Relaxed structures from a DFT study of CCHCHC(C)CHC adsorbed on Ru(0001)

They can include metastable forms and reference structures, such as a clean host or a free molecule. Learned potentials proposed many of the starting structures, and made any amorphous part.

A slab (C7H3Ru64), relaxed in rev-vdW-DF2 with the first 32 atoms held:
74
Lattice="10.8425 0 0 -5.4212 9.3898 0 0 0 25" pbc="T T F"
Ru 0 1.565 6
Ru 2.711 1.565 6
Ru 5.421 1.565 6
Ru 8.132 1.565 6
Ru -1.355 3.912 6
Ru 1.355 3.912 6
Ru 4.066 3.912 6
Ru 6.777 3.912 6
Ru -2.711 6.26 6
Ru 0 6.26 6
Ru 2.711 6.26 6
Ru 5.421 6.26 6
Ru -4.066 8.607 6
Ru -1.355 8.607 6
Ru 1.355 8.607 6
Ru 4.066 8.607 6
Ru 1.355 0.783 8.138
Ru 4.066 0.783 8.138
Ru 6.777 0.783 8.138
Ru 9.487 0.783 8.138
Ru 0 3.13 8.138
Ru 2.711 3.13 8.138
Ru 5.421 3.13 8.138
Ru 8.132 3.13 8.138
Ru -1.355 5.477 8.138
Ru 1.355 5.477 8.138
Ru 4.066 5.477 8.138
Ru 6.777 5.477 8.138
Ru -2.711 7.825 8.138
Ru 0 7.825 8.138
Ru 2.711 7.825 8.138
Ru 5.421 7.825 8.138
Ru 5.416 6.227 10.233
Ru -4.05 8.6 10.245
Ru 4.067 8.593 10.246
Ru 0 1.578 10.282
Ru 2.716 1.56 10.276
Ru 5.436 1.571 10.283
Ru 8.126 1.565 10.259
Ru -1.35 3.909 10.269
Ru 1.368 3.913 10.27
Ru 4.06 3.9 10.273
Ru 6.789 3.888 10.278
Ru -2.707 6.266 10.271
Ru 0.004 6.261 10.269
Ru 2.716 6.261 10.27
Ru -1.355 8.606 10.279
Ru 1.383 8.602 10.288
Ru 4.102 0.8 12.335
Ru 2.705 3.124 12.33
Ru 0.041 3.188 12.333
Ru 5.391 3.154 12.333
Ru 4.069 5.44 12.326
Ru 6.773 5.434 12.319
Ru -1.371 5.486 12.336
Ru 1.356 5.499 12.332
Ru 0.016 7.839 12.341
Ru 1.341 0.849 12.393
Ru 6.688 0.759 12.414
Ru 9.507 0.811 12.429
Ru 8.137 3.23 12.409
Ru 5.435 7.747 12.361
Ru -2.666 7.82 12.44
Ru 2.696 7.788 12.453
C 8.055 1.65 13.619
C 4.139 8.522 13.654
C -4.077 8.57 13.651
C 0.759 0.125 14.542
C 10.125 0.139 14.538
C 8.209 1.539 15.051
H 1.316 0.665 15.314
C 9.294 0.859 15.509
H 7.476 2.002 15.72
H 9.541 0.806 16.573

A slab (C7H3Ru64), relaxed in rev-vdW-DF2 with the first 32 atoms held:
74
Lattice="10.8425 0 0 -5.4212 9.3898 0 0 0 25" pbc="T T F"
Ru 0 1.565 6
Ru 2.711 1.565 6
Ru 5.421 1.565 6
Ru 8.132 1.565 6
Ru -1.355 3.912 6
Ru 1.355 3.912 6
Ru 4.066 3.912 6
Ru 6.777 3.912 6
Ru -2.711 6.26 6
Ru 0 6.26 6
Ru 2.711 6.26 6
Ru 5.421 6.26 6
Ru -4.066 8.607 6
Ru -1.355 8.607 6
Ru 1.355 8.607 6
Ru 4.066 8.607 6
Ru 1.355 0.783 8.138
Ru 4.066 0.783 8.138
Ru 6.777 0.783 8.138
Ru 9.487 0.783 8.138
Ru 0 3.13 8.138
Ru 2.711 3.13 8.138
Ru 5.421 3.13 8.138
Ru 8.132 3.13 8.138
Ru -1.355 5.477 8.138
Ru 1.355 5.477 8.138
Ru 4.066 5.477 8.138
Ru 6.777 5.477 8.138
Ru -2.711 7.825 8.138
Ru 0 7.825 8.138
Ru 2.711 7.825 8.138
Ru 5.421 7.825 8.138
Ru 0.019 1.561 10.244
Ru 4.066 3.926 10.241
Ru 6.763 3.925 10.241
Ru 2.717 1.552 10.289
Ru 5.413 1.564 10.253
Ru 8.137 1.557 10.273
Ru -1.338 3.915 10.271
Ru 1.359 3.908 10.266
Ru -2.719 6.245 10.292
Ru 5.439 6.242 10.278
Ru 0.014 6.254 10.271
Ru 2.711 6.265 10.27
Ru -4.062 8.613 10.281
Ru -1.352 8.612 10.282
Ru 1.36 8.594 10.27
Ru 4.074 8.588 10.266
Ru 2.734 3.174 12.318
Ru -1.299 5.499 12.329
Ru 1.371 5.474 12.334
Ru 4.037 5.498 12.33
Ru 0.006 7.787 12.325
Ru 2.724 7.816 12.328
Ru 5.447 7.758 12.335
Ru -2.719 7.854 12.349
Ru 4.032 0.744 12.449
Ru 6.82 0.749 12.365
Ru 9.467 0.752 12.353
Ru 8.209 3.093 12.395
Ru 0.032 3.227 12.369
Ru 5.368 3.168 12.404
Ru 1.402 0.743 12.456
Ru 6.795 5.486 12.463
C 0.022 1.635 13.628
C 5.393 1.584 13.655
C 6.78 3.84 13.682
C 9.7 1.508 14.449
C 7.393 2.725 14.423
C 6.563 1.5 14.47
C 8.834 2.732 14.513
H -1.533 3.662 14.845
H 6.73 0.74 15.239
H 9.599 0.71 15.195

A slab (C7H3Ru64), relaxed in rev-vdW-DF2 with the first 32 atoms held:
74
Lattice="10.8425 0 0 -5.4212 9.3898 0 0 0 25" pbc="T T F"
Ru 0 1.565 6
Ru 2.711 1.565 6
Ru 5.421 1.565 6
Ru 8.132 1.565 6
Ru -1.355 3.912 6
Ru 1.355 3.912 6
Ru 4.066 3.912 6
Ru 6.777 3.912 6
Ru -2.711 6.26 6
Ru 0 6.26 6
Ru 2.711 6.26 6
Ru 5.421 6.26 6
Ru -4.066 8.607 6
Ru -1.355 8.607 6
Ru 1.355 8.607 6
Ru 4.066 8.607 6
Ru 1.355 0.783 8.138
Ru 4.066 0.783 8.138
Ru 6.777 0.783 8.138
Ru 9.487 0.783 8.138
Ru 0 3.13 8.138
Ru 2.711 3.13 8.138
Ru 5.421 3.13 8.138
Ru 8.132 3.13 8.138
Ru -1.355 5.477 8.138
Ru 1.355 5.477 8.138
Ru 4.066 5.477 8.138
Ru 6.777 5.477 8.138
Ru -2.711 7.825 8.138
Ru 0 7.825 8.138
Ru 2.711 7.825 8.138
Ru 5.421 7.825 8.138
Ru -0.002 1.566 10.271
Ru 2.73 1.559 10.278
Ru 5.423 1.559 10.271
Ru 8.141 1.553 10.252
Ru -1.351 3.903 10.276
Ru 1.365 3.918 10.267
Ru 4.064 3.919 10.264
Ru 6.784 3.906 10.294
Ru 2.722 6.237 10.279
Ru -2.702 6.263 10.269
Ru -0.005 6.255 10.268
Ru 5.422 6.25 10.267
Ru -4.061 8.606 10.264
Ru -1.347 8.604 10.262
Ru 1.354 8.602 10.258
Ru 4.066 8.607 10.263
Ru 1.36 0.795 12.334
Ru 0.04 3.146 12.33
Ru -1.366 5.467 12.329
Ru 1.318 5.507 12.328
Ru 6.833 5.516 12.329
Ru -2.707 7.846 12.329
Ru 0.009 7.795 12.325
Ru 2.7 7.793 12.325
Ru 5.404 7.827 12.333
Ru 4.018 0.736 12.414
Ru 6.78 0.732 12.434
Ru 9.553 0.749 12.412
Ru 2.612 3.082 12.401
Ru 8.165 3.217 12.394
Ru 4.045 5.586 12.411
Ru 5.462 3.211 12.452
C 8.179 1.534 13.633
C 3.872 3.972 13.624
C 5.383 1.477 13.651
C 4.85 3.699 14.625
C 5.615 2.482 14.66
C 8.028 2.007 14.979
H 5.202 4.522 15.259
C 6.831 2.472 15.46
H 8.916 2.059 15.617
H 6.794 2.965 16.435

A slab (C7H3Ru64), relaxed in rev-vdW-DF2 with the first 32 atoms held:
74
Lattice="10.8425 0 0 -5.4212 9.3898 0 0 0 25" pbc="T T F"
Ru 0 1.565 6
Ru 2.711 1.565 6
Ru 5.421 1.565 6
Ru 8.132 1.565 6
Ru -1.355 3.912 6
Ru 1.355 3.912 6
Ru 4.066 3.912 6
Ru 6.777 3.912 6
Ru -2.711 6.26 6
Ru 0 6.26 6
Ru 2.711 6.26 6
Ru 5.421 6.26 6
Ru -4.066 8.607 6
Ru -1.355 8.607 6
Ru 1.355 8.607 6
Ru 4.066 8.607 6
Ru 1.355 0.783 8.138
Ru 4.066 0.783 8.138
Ru 6.777 0.783 8.138
Ru 9.487 0.783 8.138
Ru 0 3.13 8.138
Ru 2.711 3.13 8.138
Ru 5.421 3.13 8.138
Ru 8.132 3.13 8.138
Ru -1.355 5.477 8.138
Ru 1.355 5.477 8.138
Ru 4.066 5.477 8.138
Ru 6.777 5.477 8.138
Ru -2.711 7.825 8.138
Ru 0 7.825 8.138
Ru 2.711 7.825 8.138
Ru 5.421 7.825 8.138
Ru 2.683 1.577 10.221
Ru 5.436 1.577 10.243
Ru -2.714 6.257 10.25
Ru -4.078 8.61 10.248
Ru -1.366 8.614 10.237
Ru 0 1.564 10.273
Ru 8.137 1.557 10.283
Ru -1.349 3.898 10.275
Ru 1.355 3.919 10.267
Ru 4.097 3.898 10.283
Ru 6.773 3.92 10.308
Ru 2.73 6.249 10.277
Ru 5.45 6.245 10.28
Ru 0.013 6.255 10.276
Ru 1.359 8.597 10.286
Ru 4.063 8.609 10.272
Ru 1.332 0.795 12.321
Ru 9.5 0.784 12.331
Ru 4.017 0.898 12.345
Ru 0.011 3.111 12.325
Ru 2.688 3.146 12.326
Ru 8.171 3.103 12.334
Ru 4.135 5.442 12.34
Ru 1.413 5.462 12.326
Ru 2.758 7.793 12.329
Ru 5.402 7.834 12.33
Ru 6.836 0.707 12.402
Ru -1.267 5.437 12.366
Ru -2.769 7.837 12.422
Ru 0.073 7.771 12.428
Ru 5.458 3.118 12.498
Ru 6.816 5.473 12.497
C -1.546 8.805 13.569
C 5.439 1.426 13.713
C -2.566 6.315 13.715
C -0.451 8.518 14.438
C 5.873 0.325 14.534
C -1.403 6.121 14.531
C -0.315 7.118 14.72
H -1.34 5.245 15.185
H 6.632 0.404 15.318
H 0.553 6.763 15.286
